Relaxed surfaces of Mg2Ir6B (Fm-3m)

Miller indices refer to the conventional cell with roughly a = 8.0 Å. A slab's termination, or an adsorbate's site, needn't be the most stable one. Unless it was free, the lattice is the bulk crystal's, which may come from another functional.

A (111) slab (2 B, 12 Ir and 4 Mg atoms), relaxed in r2SCAN:
18
Lattice="5.6203 0 0 -2.8102 4.8673 0 0 0 21.298" pbc="T T F"
Mg 2.81 1.622 7.078
Ir 0 1.738 7.263
Ir -1.305 3.998 7.263
Ir 1.305 3.998 7.263
B 0 0 8.339
Mg 0 3.245 9.539
Ir 1.464 0.845 9.566
Ir 4.156 0.845 9.566
Ir 2.81 3.177 9.566
Ir 2.81 0.068 11.732
Ir 1.464 2.4 11.732
Ir 4.156 2.4 11.732
Mg 0 0 11.759
B 0 3.245 12.959
Ir 0 1.507 14.035
Ir -1.505 4.114 14.035
Ir 1.505 4.114 14.035
Mg 2.81 1.622 14.22

A (111) slab with H added as an adsorbate (6 B, 1 H, 36 Ir and 12 Mg atoms), relaxed in r2SCAN with the first 27 atoms held:
55
Lattice="0 9.7347 0 -8.4305 4.8673 0 0 0 21.298" pbc="T T F"
Mg -2.81 1.622 5.828
Mg -5.62 6.49 5.828
Mg 0 6.49 5.828
Ir 0 1.738 6.013
Ir -6.926 3.998 6.013
Ir -4.315 3.998 6.013
Ir -1.305 3.998 6.013
Ir -2.81 6.605 6.013
Ir -7.125 8.866 6.013
Ir -4.115 8.866 6.013
Ir -1.505 8.866 6.013
Ir -5.62 11.472 6.013
B 0 0 7.089
B -2.81 4.867 7.089
B -5.62 9.735 7.089
Ir -1.464 0.845 8.316
Mg -5.62 3.245 8.289
Ir -2.81 3.177 8.316
Mg 0 3.245 8.289
Ir -6.966 5.713 8.316
Ir -4.274 5.713 8.316
Ir -1.346 5.713 8.316
Ir -5.62 8.044 8.316
Ir 0 8.044 8.316
Mg -2.81 8.112 8.289
Ir -7.084 10.58 8.316
Ir -4.156 10.58 8.316
Mg 0 0 10.513
Ir -4.154 2.398 10.485
Ir -1.463 2.394 10.483
Ir -5.626 4.937 10.483
Mg -2.81 4.867 10.504
Ir 0 4.938 10.485
Ir -6.968 7.262 10.483
Ir -4.277 7.266 10.485
Ir -1.342 7.271 10.483
Mg -5.62 9.735 10.504
Ir -2.805 9.805 10.483
Ir -7.088 12.138 10.483
B -5.617 3.243 11.708
B 0 3.248 11.708
B -2.813 8.11 11.708
Ir 0 1.511 12.793
Ir -7.122 4.112 12.793
Ir -4.108 4.112 12.78
Ir -1.507 4.121 12.78
Ir -2.815 6.369 12.78
Ir -6.924 8.988 12.78
Ir -4.322 8.979 12.78
Ir -1.309 8.979 12.793
Ir -5.615 11.237 12.78
Mg -2.808 1.621 12.957
Mg -5.623 6.488 12.957
Mg 0 6.493 12.957
H 0 0 13.987

A (111) slab with O added as an adsorbate (6 B, 36 Ir, 12 Mg and 1 O atoms), relaxed in r2SCAN with the first 27 atoms held:
55
Lattice="0 9.7347 0 -8.4305 4.8673 0 0 0 21.298" pbc="T T F"
Mg -2.81 1.622 5.828
Mg -5.62 6.49 5.828
Mg 0 6.49 5.828
Ir 0 1.738 6.013
Ir -6.926 3.998 6.013
Ir -4.315 3.998 6.013
Ir -1.305 3.998 6.013
Ir -2.81 6.605 6.013
Ir -7.125 8.866 6.013
Ir -4.115 8.866 6.013
Ir -1.505 8.866 6.013
Ir -5.62 11.472 6.013
B 0 0 7.089
B -2.81 4.867 7.089
B -5.62 9.735 7.089
Ir -1.464 0.845 8.316
Mg -5.62 3.245 8.289
Ir -2.81 3.177 8.316
Mg 0 3.245 8.289
Ir -6.966 5.713 8.316
Ir -4.274 5.713 8.316
Ir -1.346 5.713 8.316
Ir -5.62 8.044 8.316
Ir 0 8.044 8.316
Mg -2.81 8.112 8.289
Ir -7.084 10.58 8.316
Ir -4.156 10.58 8.316
Ir -4.154 2.401 10.485
Ir -1.484 2.4 10.482
Ir -5.629 4.952 10.487
Ir -0.01 4.953 10.482
Ir -6.967 7.267 10.483
Ir -4.293 7.266 10.487
Ir -1.346 7.265 10.485
Mg -5.633 9.743 10.5
Mg -0.014 9.741 10.5
Ir -2.819 9.801 10.481
Ir -7.087 12.142 10.481
Mg -2.827 4.877 10.563
B -5.611 3.255 11.697
B -8.419 8.105 11.686
B -2.814 8.099 11.697
Ir -0.089 1.497 12.779
Ir -1.468 4.092 12.76
Ir -4.324 9.016 12.757
Ir -1.31 8.957 12.782
Ir -6.961 9.063 12.779
Ir -5.602 11.258 12.782
Ir -7.16 13.839 12.757
Ir -4.202 4.081 12.889
Ir -2.824 6.466 12.889
Mg -2.829 1.637 12.973
Mg -0.021 6.499 12.973
Mg -5.786 6.585 13.093
O -4.248 5.697 14.014

A (111) slab with O added as an adsorbate (6 B, 36 Ir, 12 Mg and 1 O atoms), relaxed in r2SCAN with the first 27 atoms held:
55
Lattice="0 9.7347 0 -8.4305 4.8673 0 0 0 21.298" pbc="T T F"
Mg -2.81 1.622 5.828
Mg -5.62 6.49 5.828
Mg 0 6.49 5.828
Ir 0 1.738 6.013
Ir -6.926 3.998 6.013
Ir -4.315 3.998 6.013
Ir -1.305 3.998 6.013
Ir -2.81 6.605 6.013
Ir -7.125 8.866 6.013
Ir -4.115 8.866 6.013
Ir -1.505 8.866 6.013
Ir -5.62 11.472 6.013
B 0 0 7.089
B -2.81 4.867 7.089
B -5.62 9.735 7.089
Ir -1.464 0.845 8.316
Mg -5.62 3.245 8.289
Ir -2.81 3.177 8.316
Mg 0 3.245 8.289
Ir -6.966 5.713 8.316
Ir -4.274 5.713 8.316
Ir -1.346 5.713 8.316
Ir -5.62 8.044 8.316
Ir 0 8.044 8.316
Mg -2.81 8.112 8.289
Ir -7.084 10.58 8.316
Ir -4.156 10.58 8.316
Mg 0 0 10.491
Ir -4.139 2.389 10.489
Ir -1.464 2.401 10.494
Ir -5.619 4.935 10.494
Mg -2.81 4.867 10.504
Ir 0 4.956 10.489
Ir -6.966 7.268 10.494
Ir -4.292 7.257 10.489
Ir -1.347 7.266 10.494
Mg -5.62 9.735 10.504
Ir -2.811 9.802 10.494
Ir -7.083 12.134 10.494
B -5.588 3.226 11.705
B 0 3.282 11.705
B -2.843 8.094 11.705
Ir 0 1.512 12.764
Ir -7.121 4.111 12.764
Ir -4.105 4.112 12.784
Ir -1.508 4.123 12.784
Ir -2.817 6.367 12.784
Ir -6.922 8.991 12.784
Ir -4.325 8.979 12.784
Ir -1.31 8.978 12.764
Ir -5.614 11.234 12.784
Mg -2.841 1.64 12.942
Mg -5.59 6.507 12.942
Mg 0 6.454 12.942
O 0 0 14.148

A (111) slab with S added as an adsorbate (6 B, 36 Ir, 12 Mg and 1 S atoms), relaxed in r2SCAN with the first 27 atoms held:
55
Lattice="0 9.7347 0 -8.4305 4.8673 0 0 0 21.298" pbc="T T F"
Mg -2.81 1.622 5.828
Mg -5.62 6.49 5.828
Mg 0 6.49 5.828
Ir 0 1.738 6.013
Ir -6.926 3.998 6.013
Ir -4.315 3.998 6.013
Ir -1.305 3.998 6.013
Ir -2.81 6.605 6.013
Ir -7.125 8.866 6.013
Ir -4.115 8.866 6.013
Ir -1.505 8.866 6.013
Ir -5.62 11.472 6.013
B 0 0 7.089
B -2.81 4.867 7.089
B -5.62 9.735 7.089
Ir -1.464 0.845 8.316
Mg -5.62 3.245 8.289
Ir -2.81 3.177 8.316
Mg 0 3.245 8.289
Ir -6.966 5.713 8.316
Ir -4.274 5.713 8.316
Ir -1.346 5.713 8.316
Ir -5.62 8.044 8.316
Ir 0 8.044 8.316
Mg -2.81 8.112 8.289
Ir -7.084 10.58 8.316
Ir -4.156 10.58 8.316
Mg -0.004 0.003 10.492
Ir -4.156 2.4 10.485
Ir -1.465 2.403 10.478
Ir -5.62 4.936 10.485
Mg -2.806 4.87 10.492
Ir -6.969 7.265 10.478
Ir -4.272 7.265 10.478
Ir -1.345 7.27 10.478
Mg -5.62 9.73 10.492
Ir -8.427 9.802 10.479
Ir -2.813 9.802 10.479
Ir -7.085 12.134 10.485
B -5.62 3.245 11.685
B 0 3.245 11.719
B -2.81 8.112 11.719
Ir -1.545 4.095 12.756
Ir -8.394 6.349 12.756
Ir -2.847 6.349 12.756
Ir -6.922 9.025 12.756
Ir -4.318 9.025 12.756
Ir -1.265 8.962 12.756
Mg -2.755 1.591 12.947
Ir -7.103 4.101 12.947
Ir -4.137 4.101 12.947
Mg -0.055 6.458 12.947
Mg -5.62 6.554 12.946
Ir -5.62 11.267 12.947
S -5.62 3.245 14.457

A (111) slab with S added as an adsorbate (6 B, 36 Ir, 12 Mg and 1 S atoms), relaxed in r2SCAN with the first 27 atoms held:
55
Lattice="0 9.7347 0 -8.4305 4.8673 0 0 0 21.298" pbc="T T F"
Mg -2.81 1.622 5.828
Mg -5.62 6.49 5.828
Mg 0 6.49 5.828
Ir 0 1.738 6.013
Ir -6.926 3.998 6.013
Ir -4.315 3.998 6.013
Ir -1.305 3.998 6.013
Ir -2.81 6.605 6.013
Ir -7.125 8.866 6.013
Ir -4.115 8.866 6.013
Ir -1.505 8.866 6.013
Ir -5.62 11.472 6.013
B 0 0 7.089
B -2.81 4.867 7.089
B -5.62 9.735 7.089
Ir -1.464 0.845 8.316
Mg -5.62 3.245 8.289
Ir -2.81 3.177 8.316
Mg 0 3.245 8.289
Ir -6.966 5.713 8.316
Ir -4.274 5.713 8.316
Ir -1.346 5.713 8.316
Ir -5.62 8.044 8.316
Ir 0 8.044 8.316
Mg -2.81 8.112 8.289
Ir -7.084 10.58 8.316
Ir -4.156 10.58 8.316
Mg 0 0 10.527
Ir -4.132 2.386 10.485
Ir -1.462 2.398 10.497
Ir -5.623 4.934 10.497
Mg -2.81 4.867 10.506
Ir 0 4.963 10.485
Ir -6.968 7.265 10.497
Ir -4.298 7.253 10.485
Ir -1.346 7.269 10.497
Mg -5.62 9.735 10.506
Ir -2.808 9.802 10.497
Ir -7.085 12.137 10.497
B -5.58 3.222 11.694
B 0 3.291 11.694
B -2.85 8.089 11.694
Ir 0 1.549 12.804
Ir -7.089 4.093 12.803
Ir -4.104 4.109 12.785
Ir -1.507 4.126 12.785
Ir -2.82 6.367 12.785
Ir -6.924 8.993 12.785
Ir -4.326 8.976 12.785
Ir -1.342 8.96 12.803
Ir -5.611 11.234 12.785
Mg -2.824 1.63 12.945
Mg -5.607 6.497 12.945
Mg 0 6.474 12.945
S 0 0 14.528

A (111) slab with Mg4 beyond the crystal's formula (2 B, 12 Ir and 8 Mg atoms), relaxed in r2SCAN:
22
Lattice="5.6203 0 0 -2.8102 4.8673 0 0 0 30.3814" pbc="T T F"
Mg 2.81 1.622 9.582
Mg 0 3.245 9.789
Mg 0 0 11.636
Ir 2.81 0.106 11.763
Ir 1.497 2.381 11.763
Ir 4.123 2.381 11.763
B 0 3.245 12.909
Ir 0 1.542 14.093
Mg 2.81 1.622 14.132
Ir -1.475 4.096 14.093
Ir 1.475 4.096 14.093
Mg 0 3.245 16.25
Ir 1.336 0.771 16.289
Ir 4.285 0.771 16.289
Ir 2.81 3.325 16.289
B 2.81 1.622 17.472
Ir -1.313 2.487 18.618
Ir 1.313 2.487 18.618
Ir 0 4.761 18.618
Mg 0 0 18.745
Mg 2.81 1.622 20.593
Mg 0 3.245 20.8

A (111) slab with Mg6 beyond the crystal's formula (4 B, 24 Ir and 14 Mg atoms), relaxed in r2SCAN:
42
Lattice="5.6203 0 0 0 9.7347 0 0 0 30.3814" pbc="T T F"
Mg 2.81 1.65 9.589
Mg 0 3.33 9.821
Mg 2.81 8.019 9.888
Mg 2.81 4.871 11.641
Mg 0 9.728 11.643
Ir 2.81 0.098 11.739
Ir 1.492 2.387 11.754
Ir 4.128 2.387 11.754
Ir 0 5.01 11.799
Ir 1.276 7.221 11.798
Ir 4.344 7.221 11.798
B 0 3.251 12.901
B 2.81 8.104 12.883
Ir 0 1.538 14.083
Mg 2.81 1.618 14.114
Ir 1.472 4.099 14.091
Ir 4.148 4.099 14.091
Ir 2.81 6.421 14.105
Ir 1.343 8.954 14.096
Ir 4.277 8.954 14.096
Mg 0 6.491 14.163
Mg 0 3.244 16.218
Ir 1.343 0.78 16.285
Ir 4.277 0.78 16.285
Ir 2.81 3.313 16.276
Ir 1.472 5.636 16.291
Ir 4.148 5.636 16.291
Mg 2.81 8.117 16.268
Ir 0 8.197 16.298
B 2.81 1.63 17.498
B 0 6.484 17.481
Ir 1.276 2.514 18.583
Ir 4.344 2.514 18.583
Ir 0 4.725 18.582
Ir 1.492 7.348 18.627
Ir 4.128 7.348 18.627
Ir 2.81 9.637 18.643
Mg 0 0.007 18.739
Mg 2.81 4.864 18.74
Mg 2.81 1.715 20.493
Mg 0 6.405 20.56
Mg 2.81 8.085 20.793

A (111) slab with Mg2 beyond the crystal's formula (3 B, 18 Ir and 8 Mg atoms), relaxed in r2SCAN:
29
Lattice="5.6203 0 0 -2.8102 4.8673 0 0 0 30.3814" pbc="T T F"
Mg 0 0 7.619
Mg 2.81 1.622 9.352
Ir 0 1.77 9.489
Ir -1.277 3.982 9.489
Ir 1.277 3.982 9.489
B 0 0 10.576
Ir 1.464 0.845 11.789
Ir 4.157 0.845 11.789
Ir 2.81 3.177 11.789
Mg 0 3.245 11.85
Mg 0 0 14.047
Ir 2.81 0.065 13.983
Ir 1.462 2.401 13.983
Ir 4.159 2.401 13.983
B 0 3.245 15.191
Mg 2.81 1.622 16.334
Ir 0 1.557 16.399
Ir -1.462 4.089 16.399
Ir 1.462 4.089 16.399
Mg 0 3.245 18.531
Ir 1.346 0.777 18.592
Ir 4.274 0.777 18.592
Ir 2.81 3.313 18.592
B 2.81 1.622 19.806
Ir -1.277 2.508 20.892
Ir 1.277 2.508 20.892
Ir 0 4.719 20.892
Mg 0 0 21.03
Mg 2.81 1.622 22.762

A (111) slab with Mg2 beyond the crystal's formula (6 B, 36 Ir and 14 Mg atoms), relaxed in r2SCAN:
56
Lattice="5.6203 0 0 0 9.7347 0 0 0 30.3814" pbc="T T F"
Mg 2.81 4.88 7.616
Mg 2.81 1.632 9.341
Mg 0 6.476 9.328
Ir 0 1.719 9.523
Ir 1.274 3.964 9.483
Ir 4.347 3.964 9.483
Ir 2.81 6.663 9.484
Ir 1.506 8.876 9.522
Ir 4.115 8.876 9.522
B 2.81 4.877 10.545
B 0 9.723 10.614
Ir 1.465 0.86 11.801
Ir 4.155 0.86 11.801
Mg 0 3.233 11.835
Ir 2.81 3.191 11.786
Ir 1.346 5.699 11.786
Ir 4.274 5.699 11.786
Ir 0 8.029 11.8
Mg 2.81 8.127 11.815
Ir 2.81 0.068 13.984
Ir 1.466 2.409 13.993
Ir 4.154 2.409 13.993
Ir 0 4.93 13.984
Ir 1.352 7.262 13.973
Ir 4.268 7.262 13.973
Mg 0 0.002 14.052
Mg 2.81 4.867 14.052
B 0 3.248 15.198
B 2.81 8.109 15.184
Mg 2.81 1.621 16.33
Mg 0 6.49 16.329
Ir 0 1.554 16.398
Ir 1.458 4.095 16.409
Ir 4.163 4.095 16.409
Ir 2.81 6.427 16.397
Ir 1.344 8.948 16.388
Ir 4.277 8.948 16.388
Mg 2.81 8.124 18.546
Ir 1.345 0.762 18.58
Ir 4.276 0.762 18.58
Mg 0 3.23 18.566
Ir 2.81 3.328 18.581
Ir 1.464 5.658 18.596
Ir 4.156 5.658 18.596
Ir 0 8.166 18.595
B 2.81 1.634 19.768
B 0 6.48 19.836
Ir 1.304 2.481 20.86
Ir 4.316 2.481 20.86
Ir 0 4.694 20.898
Ir 1.537 7.393 20.898
Ir 4.084 7.393 20.898
Ir 2.81 9.638 20.859
Mg 0 9.725 21.04
Mg 2.81 4.881 21.053
Mg 0 6.477 22.765

A (111) slab with BIr4Mg6 beyond the crystal's formula (6 B, 34 Ir and 16 Mg atoms), relaxed in r2SCAN:
56
Lattice="5.6203 0 0 0 9.7347 0 0 0 30.3814" pbc="T T F"
Mg 0.013 0.037 7.636
Mg 1.466 4.06 8.786
Mg 2.808 1.5 9.392
Mg 5.54 6.539 9.404
Ir 5.586 1.832 9.464
Ir 4.279 3.948 9.496
Ir 2.76 6.573 9.544
Ir 1.521 8.815 9.506
Ir 4.078 8.82 9.498
B 0.006 0.038 10.552
B 2.794 4.826 10.604
Ir 4.17 0.842 11.815
Ir 1.472 0.867 11.786
Ir 2.824 3.173 11.809
Mg 0.045 3.276 11.772
Ir 1.362 5.724 11.791
Ir 4.281 5.7 11.765
Mg 2.811 8.12 11.847
Ir 5.617 8.069 11.797
Ir 2.821 0.069 13.999
Ir 1.479 2.42 13.991
Ir 4.184 2.411 13.984
Ir 0.003 4.937 13.977
Ir 1.345 7.268 13.988
Ir 4.266 7.264 13.979
Mg 0.009 0.003 14.055
Mg 2.818 4.873 14.054
B 0.006 3.253 15.195
B 2.805 8.104 15.186
Mg 2.801 1.619 16.327
Mg 5.612 6.484 16.328
Ir 5.61 1.554 16.382
Ir 1.465 4.089 16.393
Ir 4.164 4.093 16.402
Ir 2.807 6.42 16.404
Ir 1.331 8.937 16.39
Ir 4.247 8.946 16.397
Mg 5.62 3.237 18.534
Ir 1.338 0.755 18.596
Ir 4.261 0.781 18.566
Ir 2.813 3.288 18.585
Ir 1.448 5.633 18.591
Ir 4.15 5.657 18.616
Mg 2.766 8.081 18.609
Ir 5.607 8.184 18.572
B 2.804 1.584 19.83
B 0.016 6.531 19.778
Ir 0.05 4.784 20.838
Ir 1.289 2.542 20.875
Ir 4.352 2.537 20.883
Ir 4.151 7.409 20.886
Ir 2.845 9.525 20.918
Mg 0.002 0.122 20.989
Mg 2.89 4.818 20.978
Mg 1.344 7.297 21.595
Mg 2.798 1.586 22.746

A (111) slab with BMg2 beyond the crystal's formula (6 B, 30 Ir and 12 Mg atoms), relaxed in r2SCAN:
48
Lattice="5.6203 0 0 0 9.7347 0 0 0 25.887" pbc="T T F"
Mg 0 6.543 7.265
Ir 1.471 8.882 7.321
Ir 4.149 8.882 7.321
Mg 2.81 1.531 7.42
Ir 2.81 6.673 7.43
B 2.81 4.796 8.235
B 0 0.2 8.305
Ir 2.81 3.24 9.508
Mg 0 3.257 9.473
Ir 1.361 5.675 9.51
Ir 4.26 5.675 9.51
Ir 1.435 0.886 9.605
Ir 4.186 0.886 9.605
Ir 0 8.135 9.565
Mg 2.81 8.174 9.587
Ir 0 4.929 11.72
Ir 1.352 7.251 11.692
Ir 4.268 7.251 11.692
Ir 2.81 0.063 11.78
Ir 1.452 2.443 11.761
Ir 4.168 2.443 11.761
Mg 2.81 4.871 11.835
Mg 0 9.733 11.842
B 2.81 8.066 12.916
B 0 3.291 12.971
Mg 2.81 1.624 14.045
Ir 0 1.56 14.107
Mg 0 6.486 14.052
Ir 1.358 8.915 14.126
Ir 4.262 8.915 14.126
Ir 1.458 4.106 14.195
Ir 4.162 4.106 14.195
Ir 2.81 6.428 14.167
Ir 1.376 0.736 16.282
Ir 4.245 0.736 16.282
Mg 0 3.183 16.3
Ir 2.81 3.222 16.322
Ir 1.45 5.682 16.377
Ir 4.171 5.682 16.377
Ir 0 8.117 16.379
Mg 2.81 8.1 16.414
B 2.81 1.422 17.582
B 0 6.561 17.652
Mg 0 0.092 18.467
Ir 0 4.684 18.457
Ir 1.339 2.475 18.566
Ir 4.281 2.475 18.566
Mg 2.81 4.814 18.622

A (111) slab (6 B, 36 Ir and 12 Mg atoms), relaxed in r2SCAN:
54
Lattice="5.6203 0 0 0 9.7347 0 0 0 28.0869" pbc="T T F"
B 0 9.555 7.602
Mg 2.81 8.146 8.231
Mg 0 3.268 8.256
Ir 0 7.701 8.338
Ir 1.497 0.889 8.382
Ir 4.124 0.889 8.382
Ir 2.81 3.27 8.438
Ir 1.547 5.613 8.459
Ir 4.074 5.613 8.459
Ir 2.81 0.052 10.539
Ir 0 4.932 10.547
Ir 1.469 2.412 10.569
Ir 4.151 2.412 10.569
Ir 1.36 7.256 10.566
Ir 4.26 7.256 10.566
Mg 0 9.709 10.572
Mg 2.81 4.858 10.736
B 0 3.255 11.745
B 2.81 8.114 11.768
Ir 0 1.563 12.925
Mg 2.81 1.617 12.905
Ir 1.453 4.089 12.941
Ir 4.167 4.089 12.941
Mg 0 6.497 12.911
Ir 1.347 8.963 12.937
Ir 4.273 8.963 12.937
Ir 2.81 6.44 12.956
Ir 1.347 0.771 15.149
Ir 4.273 0.771 15.149
Ir 2.81 3.295 15.131
Ir 1.453 5.646 15.145
Ir 4.167 5.646 15.145
Mg 0 3.238 15.176
Mg 2.81 8.117 15.182
Ir 0 8.171 15.162
B 2.81 1.621 16.318
B 0 6.479 16.342
Mg 2.81 4.876 17.351
Mg 0 0.026 17.515
Ir 1.36 2.478 17.521
Ir 4.26 2.478 17.521
Ir 0 4.802 17.54
Ir 1.469 7.323 17.518
Ir 4.151 7.323 17.518
Ir 2.81 9.683 17.548
Ir 1.547 4.122 19.628
Ir 4.074 4.122 19.628
Ir 2.81 6.464 19.649
Ir 0 2.034 19.749
Ir 1.497 8.845 19.705
Ir 4.124 8.845 19.705
Mg 0 6.467 19.831
Mg 2.81 1.589 19.856
B 0 0.179 20.485

A (111) slab (3 B, 18 Ir and 6 Mg atoms), relaxed in r2SCAN:
27
Lattice="5.6203 0 0 -2.8102 4.8673 0 0 0 25.887" pbc="T T F"
Mg 2.81 1.622 7.086
Ir 0 1.74 7.261
Ir -1.303 3.997 7.261
Ir 1.303 3.997 7.261
B 0 0 8.337
Mg 0 3.245 9.545
Ir 1.464 0.845 9.553
Ir 4.157 0.845 9.553
Ir 2.81 3.177 9.553
Ir 2.81 0.063 11.732
Ir 1.46 2.402 11.732
Ir 4.16 2.402 11.732
Mg 0 0 11.814
B 0 3.245 12.943
Mg 2.81 1.622 14.073
Ir 0 1.559 14.155
Ir -1.46 4.088 14.155
Ir 1.46 4.088 14.155
Ir 1.347 0.777 16.334
Ir 4.274 0.777 16.334
Mg 0 3.245 16.342
Ir 2.81 3.312 16.334
B 2.81 1.622 17.55
Ir -1.303 2.493 18.626
Ir 1.303 2.493 18.626
Ir 0 4.749 18.626
Mg 0 0 18.801

A (111) slab with B beyond the crystal's formula (4 B, 18 Ir and 6 Mg atoms), relaxed in r2SCAN:
28
Lattice="5.6203 0 0 -2.8102 4.8673 0 0 0 28.0869" pbc="T T F"
B 0 0 7.368
Mg 0 3.245 8.212
Ir 1.478 0.854 8.382
Ir 4.142 0.854 8.382
Ir 2.81 3.16 8.382
Mg 0 0 10.612
Ir 2.81 0.055 10.555
Ir 1.453 2.406 10.555
Ir 4.168 2.406 10.555
B 0 3.245 11.767
Ir 0 1.558 12.939
Mg 2.81 1.622 12.899
Ir -1.461 4.088 12.939
Ir 1.461 4.088 12.939
Ir 1.349 0.779 15.148
Ir 4.271 0.779 15.148
Ir 2.81 3.309 15.148
Mg 0 3.245 15.188
B 2.81 1.622 16.32
Mg 0 0 17.475
Ir -1.358 2.461 17.531
Ir 1.358 2.461 17.531
Ir 0 4.813 17.531
Ir 0 1.707 19.705
Ir -1.332 4.014 19.705
Ir 1.332 4.014 19.705
Mg 2.81 1.622 19.875
B 0 0 20.719

A (111) slab with CO added as an adsorbate (6 B, 1 C, 36 Ir, 12 Mg and 1 O atoms), relaxed in r2SCAN with the first 27 atoms held:
56
Lattice="0 9.7347 0 -8.4305 4.8673 0 0 0 21.298" pbc="T T F"
Mg -2.81 1.622 5.828
Mg -5.62 6.49 5.828
Mg 0 6.49 5.828
Ir 0 1.738 6.013
Ir -6.926 3.998 6.013
Ir -4.315 3.998 6.013
Ir -1.305 3.998 6.013
Ir -2.81 6.605 6.013
Ir -7.125 8.866 6.013
Ir -4.115 8.866 6.013
Ir -1.505 8.866 6.013
Ir -5.62 11.472 6.013
B 0 0 7.089
B -2.81 4.867 7.089
B -5.62 9.735 7.089
Ir -1.464 0.845 8.316
Mg -5.62 3.245 8.289
Ir -2.81 3.177 8.316
Mg 0 3.245 8.289
Ir -6.966 5.713 8.316
Ir -4.274 5.713 8.316
Ir -1.346 5.713 8.316
Ir -5.62 8.044 8.316
Ir 0 8.044 8.316
Mg -2.81 8.112 8.289
Ir -7.084 10.58 8.316
Ir -4.156 10.58 8.316
Ir -1.471 2.383 10.483
Ir -5.62 4.937 10.476
Mg -2.815 4.864 10.506
Ir -0.011 4.937 10.48
Ir -6.965 7.267 10.477
Ir -4.27 7.269 10.49
Ir -1.349 7.278 10.491
Mg -5.625 9.731 10.506
Mg -0.002 9.734 10.512
Ir -2.801 9.794 10.491
Ir -7.103 12.137 10.483
Ir -4.16 12.124 10.48
B -0.011 3.242 11.696
B -2.804 8.116 11.723
B -5.628 12.971 11.695
Ir -7.097 4.147 12.773
Ir -4.137 4.12 12.78
Ir -1.515 4.122 12.774
Ir -8.388 6.382 12.773
Ir -2.822 6.36 12.782
Ir -6.931 8.959 12.78
Ir -4.333 8.978 12.783
Ir -5.618 11.228 12.774
Mg -2.804 1.628 12.934
Mg -8.422 11.359 12.934
Mg -5.605 6.499 12.974
Ir -1.344 8.958 13.024
C -1.228 9.015 14.856
O -1.23 9.008 16.007

A (111) slab with CO added as an adsorbate (6 B, 1 C, 36 Ir, 12 Mg and 1 O atoms), relaxed in r2SCAN with the first 27 atoms held:
56
Lattice="0 9.7347 0 -8.4305 4.8673 0 0 0 21.298" pbc="T T F"
Mg -2.81 1.622 5.828
Mg -5.62 6.49 5.828
Mg 0 6.49 5.828
Ir 0 1.738 6.013
Ir -6.926 3.998 6.013
Ir -4.315 3.998 6.013
Ir -1.305 3.998 6.013
Ir -2.81 6.605 6.013
Ir -7.125 8.866 6.013
Ir -4.115 8.866 6.013
Ir -1.505 8.866 6.013
Ir -5.62 11.472 6.013
B 0 0 7.089
B -2.81 4.867 7.089
B -5.62 9.735 7.089
Ir -1.464 0.845 8.316
Mg -5.62 3.245 8.289
Ir -2.81 3.177 8.316
Mg 0 3.245 8.289
Ir -6.966 5.713 8.316
Ir -4.274 5.713 8.316
Ir -1.346 5.713 8.316
Ir -5.62 8.044 8.316
Ir 0 8.044 8.316
Mg -2.81 8.112 8.289
Ir -7.084 10.58 8.316
Ir -4.156 10.58 8.316
Mg 0 0 10.52
Ir -1.466 2.391 10.488
Ir -5.626 4.94 10.487
Mg -2.809 4.866 10.506
Ir 0 4.94 10.479
Ir -6.965 7.259 10.488
Ir -4.278 7.263 10.479
Ir -1.339 7.269 10.487
Mg -5.621 9.733 10.506
Ir -2.805 9.807 10.487
Ir -7.092 12.136 10.487
Ir -4.153 12.131 10.479
B -5.599 3.232 11.696
B 0 3.269 11.696
B -2.832 8.1 11.696
Ir 0 1.523 12.8
Ir -7.11 4.105 12.8
Ir -4.112 4.116 12.782
Ir -1.507 4.115 12.783
Ir -2.807 6.367 12.78
Ir -6.923 8.982 12.783
Ir -4.318 8.984 12.782
Ir -1.321 8.973 12.8
Ir -5.623 11.235 12.78
Mg -5.606 6.497 12.95
Mg -2.824 11.364 12.95
Mg 0 6.477 12.957
C 0 0.007 14.311
O 0 0.004 15.492

A (111) slab (2 B, 12 Ir and 4 Mg atoms), relaxed in RPBE:
18
Lattice="5.6902 0 0 -2.8451 4.9279 0 0 0 21.3855" pbc="T T F"
Mg 0 0 7.084
Ir 2.845 0.113 7.26
Ir 1.521 2.407 7.26
Ir 4.169 2.407 7.26
B 0 3.285 8.36
Ir 0 1.573 9.598
Mg 2.845 1.643 9.565
Ir -1.483 4.141 9.598
Ir 1.483 4.141 9.598
Ir 1.362 0.786 11.787
Ir 4.328 0.786 11.787
Mg 0 3.285 11.82
Ir 2.845 3.355 11.787
B 2.845 1.643 13.026
Ir -1.324 2.521 14.125
Ir 1.324 2.521 14.125
Ir 0 4.814 14.125
Mg 0 0 14.301

A (111) slab with CO added as an adsorbate (2 B, 1 C, 12 Ir, 4 Mg and 1 O atoms), relaxed in RPBE with the first 9 atoms held:
20
Lattice="5.6902 0 0 -2.8451 4.9279 0 0 0 21.3855" pbc="T T F"
Mg 0 0 5.834
Ir 2.845 0.113 6.01
Ir 1.521 2.407 6.01
Ir 4.169 2.407 6.01
B 0 3.285 7.11
Ir 0 1.573 8.348
Mg 2.845 1.643 8.315
Ir -1.483 4.141 8.348
Ir 1.483 4.141 8.348
Ir 1.372 0.787 10.538
Ir 4.337 0.781 10.544
Ir 2.848 3.345 10.539
Mg 0.018 3.275 10.563
B 2.843 1.643 11.774
Ir -1.311 2.539 12.841
Ir -0.007 4.794 12.841
Mg 5.688 0.002 12.981
Ir 1.387 2.486 13.116
C 1.254 2.553 14.965
O 1.248 2.553 16.13

A (111) slab with CO added as an adsorbate (2 B, 1 C, 12 Ir, 4 Mg and 1 O atoms), relaxed in RPBE with the first 9 atoms held:
20
Lattice="5.6902 0 0 -2.8451 4.9279 0 0 0 21.3855" pbc="T T F"
Mg 0 0 5.834
Ir 2.845 0.113 6.01
Ir 1.521 2.407 6.01
Ir 4.169 2.407 6.01
B 0 3.285 7.11
Ir 0 1.573 8.348
Mg 2.845 1.643 8.315
Ir -1.483 4.141 8.348
Ir 1.483 4.141 8.348
Ir 1.353 0.781 10.548
Ir 4.337 0.781 10.548
Ir 2.845 3.365 10.548
Mg 0 3.285 10.567
B 2.845 1.643 11.747
Ir -1.325 2.52 12.875
Ir 1.325 2.52 12.875
Ir 0 4.816 12.875
Mg 0 0 13.005
C 0 3.285 14.415
O 0 3.285 15.605
